Relaxed structures from a DFT study of these cases:
- the reaction O-H* + SiMe3(NMe2) → O-SiMe3* + HNMe2 (SiMe3(NMe2) = (dimethylamino)trimethylsilane) on wurtzite CoO(0001) with 5.7 bridging OH per nm² (a model of cobalt's native oxide)
- the reaction SiMe3(NMe2) → SiMe3* + NMe2* (SiMe3(NMe2) = (dimethylamino)trimethylsilane) on wurtzite CoO(0001) with 5.7 bridging OH per nm² (a model of cobalt's native oxide)
- (dimethylamino)trimethylsilane adsorbed on wurtzite CoO(0001) with 5.7 bridging OH per nm² (a model of cobalt's native oxide)

They can include metastable forms and reference structures, such as a clean host or a free molecule. Learned potentials proposed many of the starting structures, and made any amorphous part.

A slab (C5Co48H31NO56Si), relaxed in r2SCAN+rVV10 with the first 40 atoms held:
142
Lattice="12.7368 0 0 -6.3684 11.0304 0 0 0 30" pbc="T T F"
H 1.754 0.906 6.001
H 8.122 0.905 6.001
H 0.161 3.662 6
H 6.529 3.664 6.001
H -1.429 6.42 6.001
H 4.937 6.42 6.001
H -3.023 9.176 6.001
H 3.343 9.178 6.001
O 1.616 0.842 6.953
O 7.983 0.842 6.953
O 4.662 0.851 7.036
O 11.029 0.853 7.035
O 0.023 3.598 6.952
O 3.07 3.609 7.035
O 6.391 3.6 6.953
O 9.437 3.61 7.036
O -1.568 6.356 6.953
O 1.477 6.366 7.036
O 4.799 6.357 6.953
O 7.845 6.368 7.035
O -3.161 9.113 6.953
O -0.115 9.124 7.035
O 3.206 9.114 6.953
O 6.253 9.126 7.036
Co -0.131 1.685 7.573
Co 6.238 1.686 7.574
Co -1.722 4.443 7.574
Co 4.645 4.444 7.574
Co -3.314 7.199 7.574
Co 3.053 7.201 7.574
Co -4.906 9.958 7.574
Co 1.46 9.959 7.574
Co 3.228 1.888 7.74
Co 9.595 1.89 7.74
Co 1.635 4.645 7.739
Co 8.002 4.647 7.74
Co 0.044 7.403 7.741
Co 6.411 7.405 7.74
Co -1.55 10.16 7.74
Co 4.818 10.162 7.739
O 6.325 1.772 9.518
O -0.085 1.889 9.518
O 4.775 4.545 9.509
O -1.667 4.643 9.519
O 3.171 7.296 9.515
O -3.255 7.399 9.512
O 1.576 10.056 9.513
O -4.86 10.155 9.508
O 3.241 1.793 9.696
O 9.536 1.918 9.704
O 1.652 4.554 9.703
O 7.959 4.679 9.702
O 0.062 7.313 9.706
O 6.365 7.434 9.701
O -1.53 10.09 9.708
O 4.759 10.196 9.702
Co 7.937 0.875 10.131
Co 1.53 0.973 10.124
Co 6.371 3.62 10.128
Co -0.066 3.735 10.142
Co 4.775 6.385 10.135
Co -1.656 6.491 10.14
Co 3.174 9.142 10.139
Co -3.247 9.253 10.112
Co 4.807 0.892 10.444
Co 11.119 1.009 10.4
Co 3.252 3.628 10.377
Co 9.536 3.765 10.4
Co 1.652 6.393 10.391
Co 7.949 6.525 10.396
Co 0.052 9.158 10.385
Co 6.345 9.282 10.389
O 8.008 0.67 12.035
O 1.446 1.018 12.03
O 6.487 3.423 12.03
O 4.867 6.187 12.04
O 3.253 8.94 12.045
O -3.331 9.327 12.023
O -0.129 3.831 12.075
O -1.746 6.586 12.059
O 3.368 3.557 12.346
O 4.816 0.827 12.441
O 11.064 1.082 12.407
O 9.516 3.832 12.403
O 1.717 6.313 12.396
O 7.908 6.588 12.396
O 0.102 9.071 12.383
O 6.28 9.34 12.386
Co 6.521 1.669 12.847
Co -0.008 2.021 12.772
Co 1.638 4.403 12.806
Co 5.017 4.434 12.84
Co 1.773 9.953 12.842
Co -4.813 10.29 12.821
Co 9.332 1.912 12.866
Co 7.799 4.671 12.866
Co -1.601 4.821 12.859
Co -0.013 7.176 12.857
Co 3.397 7.195 12.856
Co 6.188 7.428 12.867
Co -3.213 7.578 12.852
Co -1.63 9.95 12.864
Co 4.572 10.19 12.874
Co 3.05 1.713 13.106
O 1.36 2.843 14.032
O -2.229 8.623 14.238
O 2.555 0.15 14.271
O 7.906 1.974 14.264
O 6.383 4.737 14.266
O -0.615 5.887 14.253
O 4.772 7.494 14.272
O 3.135 10.28 14.262
H -3.208 10.592 14.741
H 9.334 0.036 14.795
H 7.756 2.757 14.808
H 0.023 5.459 14.832
H 6.241 5.509 14.826
H -1.629 8.133 14.812
H 4.647 8.258 14.846
H -1.454 2.941 14.891
H 1.246 2.802 15.017
H 0.309 0.196 15.321
H 9.988 2.275 15.892
C 10.934 2.825 15.925
H 5.096 10.756 15.982
C 12.435 0.168 16.229
H -2.019 3.823 16.311
H 3.086 2.56 16.745
H 1.847 4.659 16.688
H 2.216 1.029 16.758
N 0.994 2.737 16.771
Si -0.537 1.881 16.925
H 0.091 4.635 16.928
H 6.566 10.529 16.933
C 2.216 2.041 17.163
C 1.025 4.134 17.188
H 2.344 1.999 18.254
H 1.174 4.244 18.272
C 11.646 1.796 18.71
H 10.701 1.254 18.798
H -1.244 2.792 19.133
H -0.357 1.278 19.332

A slab (C5Co48H31NO56Si), relaxed in r2SCAN+rVV10 with the first 40 atoms held:
142
Lattice="12.7368 0 0 -6.3684 11.0304 0 0 0 30" pbc="T T F"
H 1.754 0.906 6.001
H 8.122 0.905 6.001
H 0.161 3.662 6
H 6.529 3.664 6.001
H -1.429 6.42 6.001
H 4.937 6.42 6.001
H -3.023 9.176 6.001
H 3.343 9.178 6.001
O 1.616 0.842 6.953
O 7.983 0.842 6.953
O 4.662 0.851 7.036
O 11.029 0.853 7.035
O 0.023 3.598 6.952
O 3.07 3.609 7.035
O 6.391 3.6 6.953
O 9.437 3.61 7.036
O -1.568 6.356 6.953
O 1.477 6.366 7.036
O 4.799 6.357 6.953
O 7.845 6.368 7.035
O -3.161 9.113 6.953
O -0.115 9.124 7.035
O 3.206 9.114 6.953
O 6.253 9.126 7.036
Co -0.131 1.685 7.573
Co 6.238 1.686 7.574
Co -1.722 4.443 7.574
Co 4.645 4.444 7.574
Co -3.314 7.199 7.574
Co 3.053 7.201 7.574
Co -4.906 9.958 7.574
Co 1.46 9.959 7.574
Co 3.228 1.888 7.74
Co 9.595 1.89 7.74
Co 1.635 4.645 7.739
Co 8.002 4.647 7.74
Co 0.044 7.403 7.741
Co 6.411 7.405 7.74
Co -1.55 10.16 7.74
Co 4.818 10.162 7.739
O 6.349 1.779 9.516
O -0.081 1.899 9.514
O 4.757 4.534 9.515
O -1.675 4.659 9.512
O 3.168 7.297 9.513
O -3.267 7.413 9.51
O 1.575 10.057 9.514
O -4.861 10.18 9.511
O 3.244 1.791 9.704
O 9.544 1.923 9.704
O 1.658 4.549 9.702
O 7.95 4.678 9.703
O 0.064 7.31 9.702
O 6.358 7.435 9.701
O -1.526 10.071 9.702
O 4.761 10.201 9.7
Co 7.954 0.872 10.137
Co 6.362 3.625 10.135
Co -0.072 3.747 10.132
Co 4.769 6.382 10.13
Co -1.664 6.505 10.133
Co 3.176 9.144 10.134
Co -3.257 9.264 10.118
Co 1.518 0.994 10.15
Co 4.83 0.877 10.399
Co 11.13 1.017 10.401
Co 3.241 3.626 10.4
Co 9.537 3.77 10.395
Co 1.65 6.388 10.389
Co 7.944 6.525 10.391
Co 0.059 9.148 10.389
Co 6.347 9.287 10.38
O 8.048 0.67 12.041
O 6.459 3.426 12.04
O -0.167 3.846 12.044
O 4.866 6.182 12.034
O -1.747 6.614 12.047
O 3.274 8.943 12.037
O -3.333 9.358 12.03
O 1.428 1.09 12.068
O 4.9 0.788 12.397
O 11.093 1.086 12.403
O 3.32 3.53 12.398
O 9.498 3.837 12.395
O 1.724 6.3 12.385
O 7.906 6.591 12.39
O 0.136 9.056 12.387
O 6.302 9.349 12.375
Co 4.985 4.436 12.845
Co -1.624 4.839 12.846
Co 3.397 7.197 12.847
Co -3.219 7.593 12.84
Co -4.817 10.328 12.822
Co 3.158 1.635 12.919
Co 6.571 1.678 12.852
Co 9.373 1.92 12.871
Co -0.026 2.082 12.881
Co 1.585 4.395 12.853
Co 7.782 4.674 12.868
Co -0.002 7.157 12.867
Co 6.192 7.435 12.853
Co -1.594 9.915 12.854
Co 1.803 9.953 12.851
Co 4.595 10.198 12.863
O 2.577 0.249 14.222
O 0.955 3.147 14.223
O -0.662 5.891 14.243
O -2.239 8.635 14.236
O 7.947 1.99 14.263
O 6.358 4.758 14.264
O 4.784 7.513 14.254
O 3.178 10.257 14.263
H -3.192 10.719 14.731
H 7.807 2.754 14.834
H -0.074 5.401 14.828
H 6.227 5.544 14.808
H -1.654 8.135 14.816
H 4.642 8.285 14.815
H 3.037 11.02 14.836
H 1.52 2.869 14.978
H 2.218 5.546 15.049
H 4.147 1.945 15.513
H 4.266 3.709 15.576
C 2.509 5.778 16.08
H 3.582 5.98 16.071
C 3.989 2.824 16.152
H 2.008 6.711 16.354
H -0.279 3.85 16.508
H 2.318 0.809 16.627
N 2.594 2.887 16.572
H 4.687 2.738 17
Si 2.024 4.405 17.248
C 2.205 1.674 17.286
C 0.166 4.288 17.405
H -0.266 5.283 17.544
H 1.156 1.729 17.583
H 2.811 1.506 18.189
H -0.139 3.683 18.262
C 2.781 4.732 18.93
H 3.87 4.804 18.87
H 2.414 5.673 19.348
H 2.537 3.94 19.641

A slab (C5Co48H31NO56Si), relaxed in r2SCAN+rVV10 with the first 40 atoms held:
142
Lattice="12.7368 0 0 -6.3684 11.0304 0 0 0 30" pbc="T T F"
H 1.754 0.906 6.001
H 8.122 0.905 6.001
H 0.161 3.662 6
H 6.529 3.664 6.001
H -1.429 6.42 6.001
H 4.937 6.42 6.001
H -3.023 9.176 6.001
H 3.343 9.178 6.001
O 1.616 0.842 6.953
O 7.983 0.842 6.953
O 4.662 0.851 7.036
O 11.029 0.853 7.035
O 0.023 3.598 6.952
O 3.07 3.609 7.035
O 6.391 3.6 6.953
O 9.437 3.61 7.036
O -1.568 6.356 6.953
O 1.477 6.366 7.036
O 4.799 6.357 6.953
O 7.845 6.368 7.035
O -3.161 9.113 6.953
O -0.115 9.124 7.035
O 3.206 9.114 6.953
O 6.253 9.126 7.036
Co -0.131 1.685 7.573
Co 6.238 1.686 7.574
Co -1.722 4.443 7.574
Co 4.645 4.444 7.574
Co -3.314 7.199 7.574
Co 3.053 7.201 7.574
Co -4.906 9.958 7.574
Co 1.46 9.959 7.574
Co 3.228 1.888 7.74
Co 9.595 1.89 7.74
Co 1.635 4.645 7.739
Co 8.002 4.647 7.74
Co 0.044 7.403 7.741
Co 6.411 7.405 7.74
Co -1.55 10.16 7.74
Co 4.818 10.162 7.739
O 6.349 1.781 9.513
O -0.083 1.9 9.514
O 4.76 4.537 9.515
O -1.676 4.66 9.512
O 3.168 7.293 9.513
O -3.27 7.414 9.51
O 1.58 10.055 9.513
O -4.862 10.176 9.512
O 3.244 1.795 9.704
O 9.54 1.923 9.702
O 1.662 4.553 9.701
O 7.95 4.682 9.703
O 0.069 7.304 9.704
O 6.359 7.435 9.703
O -1.528 10.073 9.702
O 4.763 10.197 9.702
Co 7.951 0.871 10.134
Co 1.52 0.991 10.141
Co 6.363 3.627 10.135
Co -0.069 3.752 10.124
Co 4.77 6.383 10.137
Co -1.664 6.507 10.129
Co 3.178 9.139 10.134
Co -3.256 9.264 10.12
Co 4.83 0.88 10.398
Co 11.124 1.014 10.392
Co 3.244 3.629 10.4
Co 9.535 3.771 10.396
Co 1.654 6.386 10.399
Co 7.945 6.528 10.395
Co 0.058 9.147 10.383
Co 6.349 9.285 10.391
O 8.041 0.666 12.037
O 6.466 3.427 12.038
O -0.144 3.873 12.034
O 4.868 6.18 12.041
O -1.744 6.618 12.043
O 3.272 8.939 12.039
O -3.335 9.361 12.033
O 1.431 1.083 12.058
O 4.892 0.79 12.394
O 11.072 1.078 12.39
O 3.322 3.538 12.399
O 9.502 3.837 12.395
O 1.725 6.293 12.399
O 7.905 6.592 12.395
O 0.133 9.057 12.379
O 6.307 9.347 12.39
Co 6.565 1.676 12.847
Co -0.046 2.081 12.808
Co -1.619 4.844 12.839
Co -3.218 7.593 12.841
Co 1.799 9.951 12.847
Co -4.809 10.332 12.832
Co 3.157 1.648 12.921
Co 9.359 1.919 12.874
Co 1.599 4.392 12.888
Co 4.992 4.433 12.853
Co 7.789 4.674 12.873
Co -0.001 7.163 12.866
Co 3.395 7.192 12.853
Co 6.189 7.431 12.869
Co -1.597 9.918 12.854
Co 4.594 10.19 12.87
O 2.586 0.275 14.229
O 0.923 3.093 14.196
O -0.661 5.901 14.243
O -2.236 8.634 14.236
O 7.934 1.977 14.264
O 6.367 4.743 14.264
O 4.769 7.503 14.263
O 3.17 10.257 14.263
H 7.796 2.745 14.83
H -0.08 5.424 14.846
H 6.224 5.505 14.836
H -1.649 8.133 14.813
H 4.626 8.266 14.835
H -3.174 10.769 14.752
H 3.018 11.019 14.834
H 1.203 2.632 15.004
H -1.575 3.251 15.007
H 11.707 0.82 15.321
H -5.914 10.904 15.485
C 12.456 0.471 16.037
C 10.761 3.21 16.026
H 10.004 2.422 16.067
H 10.261 4.163 16.22
H 1.127 4.567 16.498
N 0.386 1.601 16.667
H 5.584 10.836 16.758
H 2.224 0.622 16.907
Si -0.591 2.93 17.249
C 0.509 4.437 17.39
C 1.488 1.162 17.511
H -0.095 5.339 17.52
H 1.989 2.021 17.961
H 1.181 4.375 18.249
H 1.16 0.494 18.323
H 10.762 1.681 18.899
C -1.329 2.562 18.932
H -1.934 3.4 19.288
H -0.553 2.378 19.679

A slab (C5Co48H31NO56Si), relaxed in r2SCAN+rVV10 with the first 40 atoms held:
142
Lattice="12.7368 0 0 -6.3684 11.0304 0 0 0 30" pbc="T T F"
H 1.754 0.906 6.001
H 8.122 0.905 6.001
H 0.161 3.662 6
H 6.529 3.664 6.001
H -1.429 6.42 6.001
H 4.937 6.42 6.001
H -3.023 9.176 6.001
H 3.343 9.178 6.001
O 1.616 0.842 6.953
O 7.983 0.842 6.953
O 4.662 0.851 7.036
O 11.029 0.853 7.035
O 0.023 3.598 6.952
O 3.07 3.609 7.035
O 6.391 3.6 6.953
O 9.437 3.61 7.036
O -1.568 6.356 6.953
O 1.477 6.366 7.036
O 4.799 6.357 6.953
O 7.845 6.368 7.035
O -3.161 9.113 6.953
O -0.115 9.124 7.035
O 3.206 9.114 6.953
O 6.253 9.126 7.036
Co -0.131 1.685 7.573
Co 6.238 1.686 7.574
Co -1.722 4.443 7.574
Co 4.645 4.444 7.574
Co -3.314 7.199 7.574
Co 3.053 7.201 7.574
Co -4.906 9.958 7.574
Co 1.46 9.959 7.574
Co 3.228 1.888 7.74
Co 9.595 1.89 7.74
Co 1.635 4.645 7.739
Co 8.002 4.647 7.74
Co 0.044 7.403 7.741
Co 6.411 7.405 7.74
Co -1.55 10.16 7.74
Co 4.818 10.162 7.739
O 6.353 1.773 9.516
O -0.082 1.904 9.511
O 4.761 4.54 9.511
O -1.677 4.659 9.511
O 3.168 7.296 9.513
O -3.269 7.42 9.513
O 1.573 10.05 9.517
O -4.856 10.173 9.512
O 3.252 1.795 9.702
O 9.539 1.92 9.703
O 1.654 4.554 9.701
O 7.949 4.677 9.701
O 0.065 7.313 9.703
O 6.355 7.442 9.702
O -1.531 10.063 9.704
O 4.771 10.195 9.703
Co 7.955 0.864 10.141
Co 1.521 0.992 10.127
Co 6.361 3.622 10.127
Co -0.074 3.751 10.132
Co 4.771 6.386 10.135
Co -1.665 6.508 10.125
Co 3.18 9.144 10.13
Co -3.257 9.266 10.147
Co 4.834 0.867 10.399
Co 11.129 1.014 10.39
Co 3.243 3.634 10.386
Co 9.535 3.769 10.391
Co 1.65 6.391 10.391
Co 7.94 6.528 10.384
Co 0.054 9.148 10.403
Co 6.358 9.289 10.399
O 8.055 0.659 12.047
O 1.426 1.089 12.037
O 6.45 3.421 12.03
O -0.161 3.86 12.046
O 4.863 6.182 12.038
O -1.748 6.603 12.038
O 3.278 8.942 12.032
O -3.349 9.364 12.063
O 4.912 0.773 12.398
O 11.088 1.077 12.388
O 3.31 3.549 12.382
O 9.492 3.835 12.389
O 1.721 6.301 12.388
O 7.888 6.584 12.382
O 0.128 9.059 12.4
O 6.328 9.353 12.4
Co 3.178 1.646 12.846
Co 6.58 1.673 12.838
Co -0.036 2.08 12.834
Co 4.983 4.434 12.846
Co -1.634 4.836 12.845
Co 3.391 7.195 12.848
Co -3.233 7.572 12.827
Co 9.375 1.916 12.865
Co 1.583 4.403 12.867
Co 7.772 4.67 12.858
Co -0.011 7.159 12.868
Co 6.184 7.436 12.866
Co -1.618 9.907 12.909
Co 1.806 9.939 12.863
Co 4.611 10.189 12.858
Co -4.797 10.361 12.881
O 2.532 0.417 14.227
O 0.943 3.113 14.232
O -0.648 5.869 14.24
O -2.232 8.547 14.223
O 7.953 2.019 14.26
O 6.357 4.722 14.266
O 4.764 7.502 14.259
O 3.206 10.241 14.26
H 1.543 2.589 14.775
H 7.813 2.815 14.788
H -0.066 5.372 14.824
H 6.219 5.488 14.834
H -1.652 8.019 14.784
H 4.619 8.271 14.822
H 3.08 10.993 14.849
H 3.121 0.162 14.963
H -0.194 9.872 15.042
H 5.596 1.827 15.429
H 3.971 2.525 15.4
H 7.149 0.183 15.66
C 0.239 10.309 15.949
C 4.711 2.022 16.039
H 0.973 9.594 16.332
N 4.158 0.781 16.566
H 2.202 1.533 16.734
H 4.992 2.737 16.829
H -2.702 8.822 16.786
Si -1.081 10.638 17.223
C 2.961 1.048 17.357
C -2.041 9.085 17.615
H 2.533 0.116 17.728
H -1.352 8.251 17.77
H 3.16 1.708 18.215
H -2.64 9.18 18.522
H 6.675 1.171 18.577
C 6.098 0.265 18.78
H 0.416 10.559 19.206
H 5.359 0.506 19.548

A slab (C5Co48H31NO56Si), relaxed in r2SCAN+rVV10 with the first 40 atoms held:
142
Lattice="12.7368 0 0 -6.3684 11.0304 0 0 0 30" pbc="T T F"
H 1.754 0.906 6.001
H 8.122 0.905 6.001
H 0.161 3.662 6
H 6.529 3.664 6.001
H -1.429 6.42 6.001
H 4.937 6.42 6.001
H -3.023 9.176 6.001
H 3.343 9.178 6.001
O 1.616 0.842 6.953
O 7.983 0.842 6.953
O 4.662 0.851 7.036
O 11.029 0.853 7.035
O 0.023 3.598 6.952
O 3.07 3.609 7.035
O 6.391 3.6 6.953
O 9.437 3.61 7.036
O -1.568 6.356 6.953
O 1.477 6.366 7.036
O 4.799 6.357 6.953
O 7.845 6.368 7.035
O -3.161 9.113 6.953
O -0.115 9.124 7.035
O 3.206 9.114 6.953
O 6.253 9.126 7.036
Co -0.131 1.685 7.573
Co 6.238 1.686 7.574
Co -1.722 4.443 7.574
Co 4.645 4.444 7.574
Co -3.314 7.199 7.574
Co 3.053 7.201 7.574
Co -4.906 9.958 7.574
Co 1.46 9.959 7.574
Co 3.228 1.888 7.74
Co 9.595 1.89 7.74
Co 1.635 4.645 7.739
Co 8.002 4.647 7.74
Co 0.044 7.403 7.741
Co 6.411 7.405 7.74
Co -1.55 10.16 7.74
Co 4.818 10.162 7.739
O 6.353 1.779 9.512
O -0.09 1.9 9.516
O 4.762 4.537 9.513
O -1.676 4.655 9.515
O 3.172 7.292 9.512
O -3.266 7.415 9.513
O 1.577 10.053 9.512
O -4.863 10.173 9.513
O 3.24 1.792 9.701
O 9.543 1.924 9.705
O 1.652 4.546 9.703
O 7.956 4.68 9.703
O 0.067 7.304 9.702
O 6.36 7.44 9.704
O -1.534 10.061 9.7
O 4.77 10.2 9.703
Co 7.957 0.869 10.134
Co 1.512 0.989 10.136
Co 6.367 3.627 10.128
Co -0.077 3.746 10.145
Co 4.775 6.383 10.136
Co -1.663 6.503 10.132
Co 3.183 9.143 10.125
Co -3.263 9.262 10.136
Co 4.83 0.871 10.377
Co 11.122 1.013 10.408
Co 3.243 3.631 10.386
Co 9.538 3.769 10.405
Co 1.656 6.384 10.388
Co 7.944 6.528 10.394
Co 0.056 9.144 10.381
Co 6.351 9.287 10.401
O 8.05 0.66 12.036
O 6.462 3.421 12.029
O 4.871 6.176 12.038
O -1.748 6.61 12.046
O 3.272 8.932 12.024
O 1.429 1.086 12.052
O -0.157 3.856 12.063
O -3.354 9.362 12.051
O 4.9 0.769 12.37
O 11.075 1.072 12.409
O 3.324 3.535 12.38
O 9.5 3.829 12.405
O 1.728 6.292 12.386
O 7.904 6.584 12.394
O 0.125 9.055 12.376
O 6.311 9.344 12.4
Co 6.561 1.667 12.83
Co -0.041 2.074 12.847
Co 4.991 4.428 12.847
Co 3.396 7.189 12.846
Co -3.222 7.586 12.845
Co 1.794 9.939 12.841
Co 3.18 1.636 12.856
Co 9.355 1.908 12.888
Co 1.595 4.395 12.867
Co 7.785 4.666 12.869
Co -1.628 4.844 12.863
Co 0.001 7.161 12.858
Co 6.191 7.426 12.874
Co -1.604 9.904 12.861
Co 4.59 10.173 12.877
Co -4.817 10.345 12.861
O 2.569 0.348 14.236
O 0.996 3.084 14.225
O -0.641 5.91 14.244
O -2.237 8.623 14.235
O 7.897 1.983 14.26
O 6.364 4.722 14.263
O 4.764 7.496 14.26
O 3.155 10.19 14.26
H 1.597 2.579 14.785
H 7.716 2.763 14.799
H 6.227 5.476 14.848
H -1.65 8.125 14.814
H 4.611 8.264 14.823
H -3.205 10.88 14.807
H -0.066 5.444 14.861
H 3.033 10.903 14.897
H 11.745 0.538 14.979
H -1.485 3.385 14.954
H 9.769 2.69 15.642
H 0.559 0.563 15.817
C 12.241 0.297 15.928
C 10.604 3.359 15.854
H 10.203 4.373 15.986
H 5.815 10.242 16.06
H 0.423 3.921 16.614
H 8.994 0.896 16.709
N -1.414 2.925 17.03
Si 11.406 1.219 17.336
C -0.352 3.842 17.393
C 9.657 0.577 17.518
H 3.272 10.515 17.546
H -0.763 4.845 17.557
H 0.129 3.526 18.32
H 9.215 0.943 18.448
H 0.683 1.173 18.806
C -0.377 0.936 18.914
H 5.922 10.915 19.204
H -0.778 1.533 19.736

A slab (C5Co48H31NO56Si), relaxed in r2SCAN+rVV10 with the first 40 atoms held:
142
Lattice="12.7368 0 0 -6.3684 11.0304 0 0 0 30" pbc="T T F"
H 1.754 0.906 6.001
H 8.122 0.905 6.001
H 0.161 3.662 6
H 6.529 3.664 6.001
H -1.429 6.42 6.001
H 4.937 6.42 6.001
H -3.023 9.176 6.001
H 3.343 9.178 6.001
O 1.616 0.842 6.953
O 7.983 0.842 6.953
O 4.662 0.851 7.036
O 11.029 0.853 7.035
O 0.023 3.598 6.952
O 3.07 3.609 7.035
O 6.391 3.6 6.953
O 9.437 3.61 7.036
O -1.568 6.356 6.953
O 1.477 6.366 7.036
O 4.799 6.357 6.953
O 7.845 6.368 7.035
O -3.161 9.113 6.953
O -0.115 9.124 7.035
O 3.206 9.114 6.953
O 6.253 9.126 7.036
Co -0.131 1.685 7.573
Co 6.238 1.686 7.574
Co -1.722 4.443 7.574
Co 4.645 4.444 7.574
Co -3.314 7.199 7.574
Co 3.053 7.201 7.574
Co -4.906 9.958 7.574
Co 1.46 9.959 7.574
Co 3.228 1.888 7.74
Co 9.595 1.89 7.74
Co 1.635 4.645 7.739
Co 8.002 4.647 7.74
Co 0.044 7.403 7.741
Co 6.411 7.405 7.74
Co -1.55 10.16 7.74
Co 4.818 10.162 7.739
O 6.323 1.766 9.51
O -0.09 1.936 9.527
O 4.743 4.517 9.522
O -1.596 4.6 9.532
O 3.168 7.279 9.509
O -3.244 7.404 9.51
O 1.566 10.046 9.509
O -4.872 10.207 9.522
O 3.197 1.797 9.722
O 9.491 1.911 9.678
O 1.663 4.565 9.71
O 7.953 4.679 9.691
O 0.056 7.298 9.704
O 6.359 7.426 9.698
O -1.552 10.069 9.698
O 4.758 10.163 9.683
Co 7.923 0.857 10.143
Co 6.368 3.617 10.097
Co 4.77 6.37 10.122
Co -1.654 6.454 10.137
Co 3.165 9.127 10.112
Co -3.278 9.257 10.117
Co 1.472 1.009 10.213
Co 11.096 1 10.296
Co -0.013 3.743 10.301
Co 4.796 0.878 10.383
Co 3.218 3.632 10.43
Co 9.556 3.764 10.356
Co 1.65 6.392 10.408
Co 7.956 6.524 10.377
Co 0.038 9.145 10.365
Co 6.349 9.276 10.378
O 7.986 0.633 12.041
O 6.485 3.388 11.996
O 4.866 6.173 12.032
O -1.796 6.453 12.046
O 3.239 8.932 12.014
O -3.387 9.346 12.031
O 1.317 1.163 12.158
O 0.129 3.898 12.232
O 10.978 0.976 12.257
O 9.497 3.79 12.314
O 4.864 0.789 12.381
O 3.302 3.534 12.447
O 1.717 6.387 12.404
O 7.904 6.574 12.368
O 0.081 9.057 12.356
O 6.292 9.337 12.375
Co 9.344 1.886 12.839
Co -0.256 2.077 12.844
Co 5.041 4.407 12.777
Co 7.827 4.645 12.8
Co -0.076 7.154 12.783
Co 3.414 7.209 12.832
Co 6.203 7.417 12.834
Co -3.204 7.555 12.803
Co -1.642 9.913 12.843
Co 1.762 9.92 12.84
Co 4.562 10.152 12.838
Co -4.851 10.35 12.825
Co 3.127 1.625 12.865
Co 6.544 1.661 12.855
Co -1.602 4.711 13.016
Co 1.735 4.563 13.12
O 2.574 0.262 14.206
O 6.44 4.705 14.22
O -2.249 8.6 14.206
O 7.936 1.978 14.258
O -1.245 3.006 14.259
O -0.688 6.01 14.258
O 4.801 7.501 14.261
O 3.147 10.208 14.254
H 3.951 3.623 14.75
H -1.647 8.076 14.748
H -3.194 10.754 14.736
H 10.82 2.579 14.803
H 7.787 2.774 14.782
H 6.346 5.491 14.769
H 4.693 8.307 14.78
H 2.999 10.973 14.822
H -0.07 5.592 14.859
H 2.051 2.312 15.136
H 4.002 5.356 15.168
H 1.035 7.578 15.173
N 2.1 4.425 15.384
C 3.582 4.384 15.44
H 2.747 7.531 15.604
H 0.52 3.031 15.652
C 1.601 3.078 15.772
C 1.737 7.353 15.979
H 3.947 4.109 16.435
H -0.84 4.809 16.448
Si 1.566 5.627 16.648
H 1.877 2.834 16.808
H 1.557 8.073 16.783
C -0.164 5.188 17.215
H -0.629 6.078 17.649
H -0.099 4.432 18.001
H 3.663 5.891 17.996
C 2.663 5.488 18.158
H 2.759 4.465 18.526
H 2.198 6.074 18.957
